Relaxed structures: amorphous Al52B25Si23 oxide

A learned potential made each cell by melting and quenching, and DFT then relaxed it at 0 K.

A cell of the glass, with its volume free (Al20B10O63Si9), relaxed in r2SCAN+rVV10:
102
Lattice="11.0403 0 0 0 11.0403 0 0 0 11.0403" pbc="T T T"
B 6.669 3.377 0.056
O 2.618 6.969 0.065
Si 5.102 1.213 0.287
B 1.292 3.655 0.835
O 2.453 4.543 0.94
Al 9.031 6.76 1.04
B 8.671 11.037 1.238
Al 5.689 7.484 1.298
Al 2.742 8.224 1.259
Al 10.75 9.069 1.269
O 6.812 3.535 1.426
Al 9.607 3.503 1.507
O 8.862 5.085 1.475
O 7.347 7.015 1.466
O 0.289 3.776 1.68
O 5.087 5.871 1.667
O 7.666 0.634 1.849
O 4.381 8.589 1.842
O 9.463 10.055 1.781
O 5.179 1.602 1.871
O 10.461 7.391 1.857
Al 7.045 5.27 2.022
O 1.315 8.961 2.011
Al 3.506 5.363 2.3
Al 7.021 2.063 2.651
O 2.436 6.734 2.657
O 8.879 2.663 2.929
Al 0.864 7.439 2.976
B 4.676 8.902 3.225
Al 4.355 2.339 3.269
O 4.025 4.101 3.367
O 5.89 8.341 3.526
O 6.946 5.176 3.707
O 3.195 1.322 3.885
B 9.284 1.788 3.949
O 3.772 9.568 3.913
O 5.958 2.644 4.021
O 10.532 1.454 4.27
Al 5.6 4.396 4.426
O 8.146 1.206 4.516
O 0.184 7.744 4.501
O 8.836 7.862 4.69
B 10.134 8.504 4.738
Al 3.293 10.977 4.85
Al 6.867 8.485 5.005
O 10.149 9.808 5.026
O 7.287 10.133 5.15
Al 0.027 0.197 5.336
B 7.845 0.229 5.448
B 8.525 6.681 5.414
O 1.739 0.018 5.735
O 9.4 5.727 5.739
O 5.052 5.232 5.809
O 7.264 6.853 5.873
O 4.376 10.855 6.224
O 5.594 8.38 6.317
O 9.237 3.165 6.518
Al 5.662 6.54 6.712
O 3.094 8.585 6.663
O 8.106 0.575 6.816
Si 9.614 4.652 6.948
Si 4.497 9.446 6.948
O 10.807 0.451 7.117
O 1.938 6.602 7.257
B 3.026 7.388 7.273
O 0.108 4.794 7.399
Al 1.52 0.288 7.491
Al 8.157 2.247 7.499
O 4.181 6.926 7.909
O 6.857 3.27 7.957
Al 9.379 11.001 7.977
Si 0.835 5.961 8.215
O 8.735 5.063 8.28
O 6.329 5.959 8.363
O 2.112 1.566 8.521
O 4.755 9.627 8.511
O 1.616 9.892 8.492
O 10.878 7.181 8.598
O 9.428 9.414 8.597
Si 7.23 4.632 8.711
O 8.966 1.457 8.945
Al 4.987 6.48 9.415
Si 10.098 8.267 9.476
O 1.436 5.282 9.559
O 4.11 5.12 10.002
Si 2.146 1.636 10.12
Si 1.584 9.922 10.067
Al 4.689 9.45 10.19
O 7.006 4.476 10.325
B 9.048 1.533 10.372
O 0.231 9.019 10.539
O 6.17 2.226 10.583
Si 2.669 5.479 10.571
O 9.167 7.583 10.562
O 5.345 7.8 10.559
O 1.288 0.34 10.689
O 3.627 1.602 10.761
O 1.337 2.867 10.776
O 2.949 9.388 10.79
O 8.993 0.298 10.939
O 9.209 2.682 11.039
O 5.451 10.728 11.032

A cell of the glass, with its volume free (Al20B10O63Si9), relaxed in r2SCAN+rVV10:
102
Lattice="10.706 0 0 0 10.706 0 0 0 10.706" pbc="T T T"
O 5.518 -0.001 0.183
O 5.515 3.12 0.288
O 9.992 5.783 0.288
O 0.824 8.405 0.381
B 4.495 6.829 0.479
O 5.208 7.966 0.604
Si 4.544 9.485 0.564
O 7.548 4.933 0.694
Al 2.629 5.4 0.736
O 7.624 1.729 0.837
B 0.439 1.098 0.905
Al 5.836 1.493 0.974
O 2.928 3.697 1.204
Al 0.18 7.083 1.202
O 0.547 2.458 1.276
O 4.449 5.706 1.269
O 10.261 0.31 1.547
Al 4.779 3.912 1.843
O 1.472 6.067 1.942
B 7.255 5.306 1.99
O 3.976 9.77 2.023
Si 1.87 2.794 2.133
O 9.871 7.969 2.43
O 5.32 2.028 2.521
O 7.832 6.439 2.461
O 2.562 1.471 2.625
Al 10.485 9.696 2.594
O 6.357 4.556 2.658
O 1.502 9.553 2.991
Al 3.203 0.02 3.231
O 1.505 3.708 3.445
O 4.082 4.233 3.478
Si 8.997 6.942 3.459
Al 0.985 5.39 3.577
O 10.033 5.755 3.698
Si 5.719 1.743 4.09
O 9.763 10.067 4.099
O 7.014 0.714 4.171
B 1.795 9.113 4.269
Al 5.573 4.711 4.379
O 4.42 0.849 4.553
O 6.102 6.337 4.684
O 6.146 3.086 4.822
Al 2.952 4.055 4.818
O 8.366 7.624 4.786
O 1.452 7.951 4.776
O 2.671 10.02 4.844
O 1.934 5.49 5.079
B 7.326 0.437 5.442
B 9.696 10.145 5.396
Si 6.868 7.48 5.472
O 6.23 8.957 5.608
O 2.78 2.521 5.719
O 4.349 4.754 5.831
O 8.58 0.092 5.973
Al 3.261 0.597 5.977
Al 1.546 6.875 6.118
O 10.621 9.682 6.297
B 1.676 2.227 6.546
O 6.519 0.725 6.556
O 10.657 6.572 6.606
O 8.701 5.176 6.652
O 1.743 0.917 6.91
O 0.712 3.094 6.876
O 6.817 6.995 7.089
Al 5.831 9.777 7.124
O 8.617 2.536 7.235
B 9.709 5.868 7.196
O 4.083 10.299 7.216
Al 7.685 3.999 7.442
Si 4.684 4.49 7.381
O 5.988 3.615 7.517
O 2.589 7.285 7.572
Al 8.039 0.874 7.697
B 5.658 7.124 7.792
Si 0.039 9.993 7.881
Al 10.232 2.492 7.979
O 5.096 8.332 8.107
O 9.993 0.722 8.212
O 3.299 4.291 8.18
O 4.937 6.006 8.16
Al 3.301 8.978 8.196
O 7.349 9.835 8.216
O 1.511 9.566 8.481
Al 2.996 5.945 8.721
O 9.825 5.879 8.658
O 9.762 8.973 8.71
O 7.734 4.479 9.159
O 7.603 1.59 9.332
O 10.385 3.441 9.445
Si 8.279 9.084 9.365
Si 0.015 4.971 9.708
O 1.584 5.336 9.865
O 7.858 7.618 9.885
Al 8.342 5.946 10.041
O 3.39 9.396 10.053
O 3.433 6.702 10.28
Al 1.617 9.677 10.297
Al 7.193 3.348 10.421
B 7.908 0.861 10.474
O 8.285 10.263 10.532
O 1.279 0.614 10.654

A cell of the glass, with its volume free (Al21B9O63Si9), relaxed in r2SCAN+rVV10:
102
Lattice="10.7805 0 0 0 10.7805 0 0 0 10.7805" pbc="T T T"
O 7.296 2.264 0.069
O 8.256 9.539 0.138
Al 6.444 9.468 0.157
Al 5.655 1.481 0.47
O 0.157 4.594 0.489
O 3.099 9.933 0.522
B 9.993 3.722 0.784
O 8.687 4.022 0.773
O 10.365 2.33 0.97
B 7.896 2.935 1.132
O 3.37 3.941 1.099
O 1.74 6.458 1.125
Al 3.493 5.858 1.257
O 5.979 10.735 1.345
O 10.282 8.317 1.553
B 4.626 3.65 1.659
Si 8.948 9.203 1.661
O 5.192 2.459 1.866
O 5.268 4.857 1.87
O 1.168 0.402 1.957
Si 2.482 10.292 1.964
Al 0.835 7.532 2.306
O 7.698 8.449 2.329
Al 10.427 1.052 2.362
O 7.855 2.536 2.382
O 9.209 10.625 2.368
O 4.023 6.683 2.674
O 2.152 8.757 2.673
O 3.603 0.159 2.914
Al 5.303 10.702 3.019
O 5.195 8.979 3.441
Si 5.112 5.365 3.494
O 0.338 6.417 3.53
Al 3.629 8.135 3.536
Al 6.695 7.998 3.635
O 10.341 2.082 3.725
Al 6.908 2.498 3.798
O 6.237 6.392 3.978
O 6.575 0.728 4.085
O 5.867 3.836 4.094
O 3.777 4.868 4.284
B 0.417 5.552 4.546
Si 9.773 3.008 4.848
O 10.246 4.53 4.753
O 8.126 3.076 5.08
O 3.137 7.659 5.076
O 7.232 8.781 5.105
O 4.205 1.832 5.152
Al 4.399 3.58 5.285
Al 7.497 10.529 5.311
O 1.413 5.621 5.469
O 9.086 0.307 5.726
O 2.805 0.135 6.08
B 3.81 1.065 6.184
B 10.174 0.782 6.33
O 10.322 2.275 6.313
Al 7.379 4.201 6.419
O 7.751 5.864 6.491
O 3.108 3.736 6.62
O 5.685 3.798 6.601
Si 3.201 7.749 6.644
Al 6.327 8.566 6.695
Si 2.001 4.895 6.768
O 6.471 10.374 6.754
O 0.355 0.097 6.989
O 4.659 8.265 7.068
O 1.948 8.656 7.154
Si 1.875 10.28 7.27
O 4.439 1.239 7.444
O 2.926 6.213 7.453
B 8.153 6.73 7.468
O 8.375 3.509 7.746
O 0.752 4.416 7.665
O 7.51 7.893 7.725
Al 10.148 3.447 7.769
Al 4.912 2.909 7.889
Al 6.201 0.446 8.226
O 9.307 6.406 8.203
O 6.321 2.16 8.62
O 2.414 10.67 8.705
O 8.071 0.447 8.78
O 5.492 6.29 8.849
O 9.914 8.665 8.774
B 10.057 7.343 8.88
Al 3.825 5.618 8.994
Al 8.019 2.25 9.065
O 4.196 3.882 9.118
O 9.89 2.509 9.269
Al 9.225 10.05 9.486
O 5.473 10.385 9.634
O 0.276 6.824 9.705
O 2.236 4.988 9.828
Al 3.618 0.013 9.903
O 1.592 2.253 10
B 5.357 6.951 10.019
O 10.522 0.179 10.216
Si 0.159 1.688 10.264
Al 3.014 3.18 10.258
O 4.103 1.664 10.405
Si 1.031 5.756 10.577
O 4.064 6.573 10.556
O 6.084 7.834 10.694

A cell of the glass, with its volume free (Al20B10O63Si9), relaxed in r2SCAN+rVV10:
102
Lattice="10.8012 0 0 0 10.8012 0 0 0 10.8012" pbc="T T T"
Al 7.013 9.056 0.042
O 7.389 0.086 0.057
O 0.064 8.028 0.073
O 8.555 8.322 0.264
O 7.85 2.491 0.439
O 3.083 5.862 0.419
Al 9.021 1.074 0.806
Al 7.216 4.159 0.77
O 5.74 8.245 0.816
O 10.445 2.082 0.944
O 2.095 3.228 1.211
Si 0.484 3.384 1.235
O 5.691 3.695 1.462
O 1.985 9.443 1.493
B 2.911 6.501 1.56
O 8.341 5.065 1.701
Al 0.676 8.139 1.67
O 1.684 6.774 2.229
O 9.109 10.7 2.155
Si 5.195 8.037 2.301
O 3.951 6.925 2.373
O 10.724 4.181 2.51
O 4.603 9.447 2.822
Si 9.315 4.888 2.948
B 9.292 9.646 2.917
Al 5.217 3.425 3.033
O 10.429 8.778 2.968
Al 2.939 9.797 3.016
O 6.29 7.459 3.332
O 2.358 0.54 3.424
O 9.74 6.283 3.645
O 4.787 2.068 3.951
O 8.572 3.82 3.976
O 8.447 9.133 3.956
O 5.355 4.743 4.091
O 2.231 4.874 4.144
Al 2.457 6.663 4.096
O 2.331 8.552 4.11
Al 9.688 7.769 4.497
B 1.886 0.951 4.596
Al 7.068 8.252 4.607
O 1.68 2.28 4.833
B 5.141 5.699 4.923
O 4.112 6.624 5.027
Si 1.445 3.834 5.059
B 5.199 1.809 5.212
O 10.679 4.056 5.375
Si 9.148 3.506 5.473
O 6.462 1.971 5.64
O 1.442 6.929 5.635
O 8.203 7.173 5.601
Al 1.477 8.817 5.64
O 1.577 10.774 5.584
O 10.462 8.728 5.84
O 6.02 8.583 5.937
O 4.191 1.359 6.141
O 9.002 2.054 6.11
O 5.963 5.919 6.114
O 8.353 4.585 6.438
Si 7.595 5.966 6.555
Al 4.767 7.294 6.61
O 2.002 4.239 6.657
Al 7.58 1.269 6.816
Al 1.795 6 7.074
B 4.612 0.706 7.244
O 8.265 10.249 7.185
O 5.859 0.215 7.323
O 2.199 9.128 7.273
Al 1.839 0.129 7.361
Al 9.805 9.337 7.35
Al 6.281 9.338 7.535
O 1.722 1.795 7.611
O 3.339 6.631 7.575
Si 1.632 3.278 8.023
O 4.821 8.455 7.972
O 0.133 10.594 8.01
O 7.449 6.343 8.112
O 3.697 0.39 8.301
O 0.079 3.629 8.418
Al 3.173 8.18 8.432
O 0.759 6.107 8.461
O 7.631 1.464 8.619
O 9.579 8.582 8.902
O 2.667 3.795 9.13
O 6.975 9.262 9.108
Al 8.169 10.598 9.075
B 7.82 5.549 9.229
Si 10.678 5.013 9.263
B 0.074 0.028 9.385
O 9.173 5.455 9.466
B 4.145 0.771 9.64
O 5.092 1.695 9.739
O 9.675 0.268 9.975
O 6.936 4.929 10.002
O 2.732 8.547 10.014
O 1.232 10.792 10.07
Al 6.753 1.667 10.151
B 9.657 8.264 10.274
O 3.643 0.122 10.727
Al 2.442 4.355 10.734
O 0.529 4.606 10.746
Si 2.386 9.893 10.765

A cell of the glass, with its volume free (Al20B10O63Si9), relaxed in r2SCAN+rVV10:
102
Lattice="10.6702 0 0 0 10.6702 0 0 0 10.6702" pbc="T T T"
B 7.328 3.002 0.236
O 5.187 9.315 0.45
O 6.403 3.784 0.732
Al 8.065 0.375 0.803
Si 5.354 7.743 0.758
O 8.676 9.272 0.806
Al 2.369 3.878 0.858
O 1.011 4.898 1.025
O 8.136 2.194 1.125
O 0.508 0.248 1.249
O 2.028 2.135 1.195
O 3.992 7.131 1.315
Si 0.977 9.238 1.42
O 3.788 4.423 1.645
O 9.41 4.494 1.66
O 6.567 7.584 1.85
B 0.057 4.878 1.982
B 1.052 1.477 2.097
Al 5.323 3.699 2.141
O 2.371 9.453 2.128
Si 9.134 3.008 2.202
Al 7.65 8.823 2.217
O 7.126 10.544 2.205
O 10.512 2.227 2.345
O 0.042 8.298 2.31
Al 3.864 6.025 2.581
O 5.259 2.075 2.67
Al 5.737 0.507 3.112
O 1.619 1.048 3.34
O 0.336 5 3.32
O 5.412 5.144 3.301
O 8.124 2.96 3.429
O 2.457 6.021 3.571
O 4.62 9.91 3.551
B 1.701 4.915 3.692
O 8.503 8.706 3.723
Al 2.538 10.138 3.783
Al 10.313 8.486 3.955
O 2.224 3.72 4.058
O 4.802 7.406 4.061
B 4.557 8.793 4.504
Si 5.609 6.099 4.622
O 6.66 0.798 4.663
Al 1.778 2.208 4.747
Si 7.511 2.246 4.718
O 0.884 9.458 4.76
O 3.201 8.899 4.955
O 7.047 6.489 5.158
O 9.826 7.259 5.153
Al 8.119 7.816 5.228
O 6.555 3.319 5.347
O 2.956 0.987 5.357
O 8.845 1.694 5.459
O 5.509 9.031 5.719
O 4.71 5.335 5.84
O 0.607 2.654 5.949
Al 1.852 8.771 6.186
Al 6.619 10.502 6.207
B 3.956 1.316 6.255
O 1.98 6.92 6.27
O 8.093 9.294 6.281
Al 0.235 6.736 6.436
Al 5.382 3.766 6.511
O 4.122 2.6 6.629
O 4.832 0.331 6.747
B 8.809 1.504 6.809
O 10.409 5.153 6.751
Al 3.439 6.155 6.879
Si 0.023 3.619 7.06
Si 4.456 9.256 7.12
O 0.23 8.419 7.163
Al 9.579 9.533 7.261
O 7.478 1.047 7.358
O 4.543 7.446 7.426
O 2.893 9.43 7.438
O 9.72 0.64 7.488
O 9.089 3.028 7.473
O 6.442 4.177 7.814
O 2.962 4.926 7.991
O 7.635 7.088 8.097
O 5.644 9.363 8.344
O 0.987 3.556 8.366
Si 7.875 3.852 8.381
Al 5.99 7.53 8.5
B 2.249 4.009 8.662
Al 8.39 0.59 8.909
O 8.981 9.445 8.929
O 8.65 5.107 8.983
B 8.434 6.451 9.003
O 7.746 2.779 9.605
O 1.159 0.884 9.671
O 4.139 0.91 9.8
O 2.761 3.401 9.834
Al 5.379 10.428 9.854
O 7.04 0.359 10.043
O 9.206 7.084 9.96
O 5.787 6.966 10.073
Al 2.661 1.597 10.183
Si 9.538 8.617 10.235
O 9.522 0.791 10.331
B 0.194 0.652 10.531
O 0.46 8.854 10.555

A cell of the glass, with its volume free (Al20B10O63Si9), relaxed in r2SCAN+rVV10:
102
Lattice="10.7761 0 0 0 10.7761 0 0 0 10.7761" pbc="T T T"
O 10.264 3.934 0.084
O 2.665 6.698 0.145
O 9.316 6.77 0.175
O 3.894 8.75 0.154
B 4.255 3.199 0.417
Al 10.353 8.407 0.484
O 7.411 0.632 0.69
Si 10.601 2.544 0.789
O 2.952 3.271 0.758
O 9.907 10.066 0.863
O 5.243 10.416 0.871
B 6.22 0.545 1.392
B 8.577 6.665 1.366
O 5.198 3.364 1.452
Al 6.591 4.605 1.627
O 9.327 2.065 1.746
O 8.326 5.375 1.727
O 5.593 5.988 1.717
Al 2.059 6.987 1.748
O 0.593 7.807 1.688
O 8.209 7.842 1.875
Al 9.04 0.279 2.017
Al 4.304 9.308 2.074
O 0.756 2.841 2.188
Al 2.269 3.753 2.228
O 5.956 1.187 2.515
O 1.814 5.434 2.644
O 3.393 7.815 2.558
O 5.78 8.461 2.768
Al 4.872 6.886 2.94
O 7.898 10.121 2.924
Si 7.399 8.634 3.05
Al 5.251 2.656 3.113
O 6.581 3.831 3.369
O 4.035 10.397 3.444
O 10.148 0.662 3.53
Al 10.11 2.54 3.451
O 3.555 3.593 3.56
O 8.616 2.948 4.219
Al 0.937 5.505 4.163
B 7.585 3.77 4.403
O 4.444 6.042 4.41
O 7.645 7.838 4.399
O 0.239 3.886 4.452
B 10.436 0.04 4.729
O 0.409 7.006 4.723
Si 4.747 0.026 4.812
O 4.843 1.793 4.845
Si 3.701 4.711 4.798
O 10.254 9.467 4.934
O 6.342 10.462 5.062
O 7.361 4.508 5.514
O 2.209 4.94 5.454
O 0.107 0.905 5.661
Si 10.691 8.131 5.74
O 4.672 3.936 5.928
B 4.529 2.477 6.053
Al 7.613 7.789 6.07
O 4.05 10.294 6.14
Al 0.802 3.908 6.164
B 7.035 10.581 6.221
O 9.335 7.504 6.526
O 7.465 0.989 6.728
O 6.439 6.672 6.73
Al 6.201 4.81 6.766
O 7.339 9.396 6.922
O 10.411 4.95 6.993
O 0.935 8.466 6.954
Si 0.597 1.091 7.234
O 4.106 1.959 7.155
O 1.165 2.613 7.16
O 9.163 2.979 7.408
O 1.796 0.132 7.61
Al 3.479 0.341 7.577
B 9.499 4.244 7.715
Si 7.852 2.118 7.815
O 6.651 3.264 7.759
Al 9.468 6.643 8.133
O 10.156 0.685 8.188
O 5.622 5.301 8.535
Al 6.237 6.908 8.501
Si 1.099 8.178 8.557
O 8.877 5.028 8.709
O 7.954 7.515 8.69
O 0.236 6.852 8.826
Al 7.378 9.243 8.76
O 2.663 8.068 8.976
O 3.9 10.608 9.147
O 5.714 8.418 9.226
O 7.798 1.756 9.389
Al 6.081 3.804 9.385
O 6.343 10.637 9.413
O 8.536 10.238 9.621
O 0.332 9.153 9.679
Al 10.295 0.016 9.844
B 7.525 0.482 10.012
O 4.713 2.972 9.955
Si 4.943 9.804 10.002
B 3.07 7.786 10.274
O 0.312 1.393 10.606
Al 8.89 4.924 10.624
O 7.188 4.325 10.658
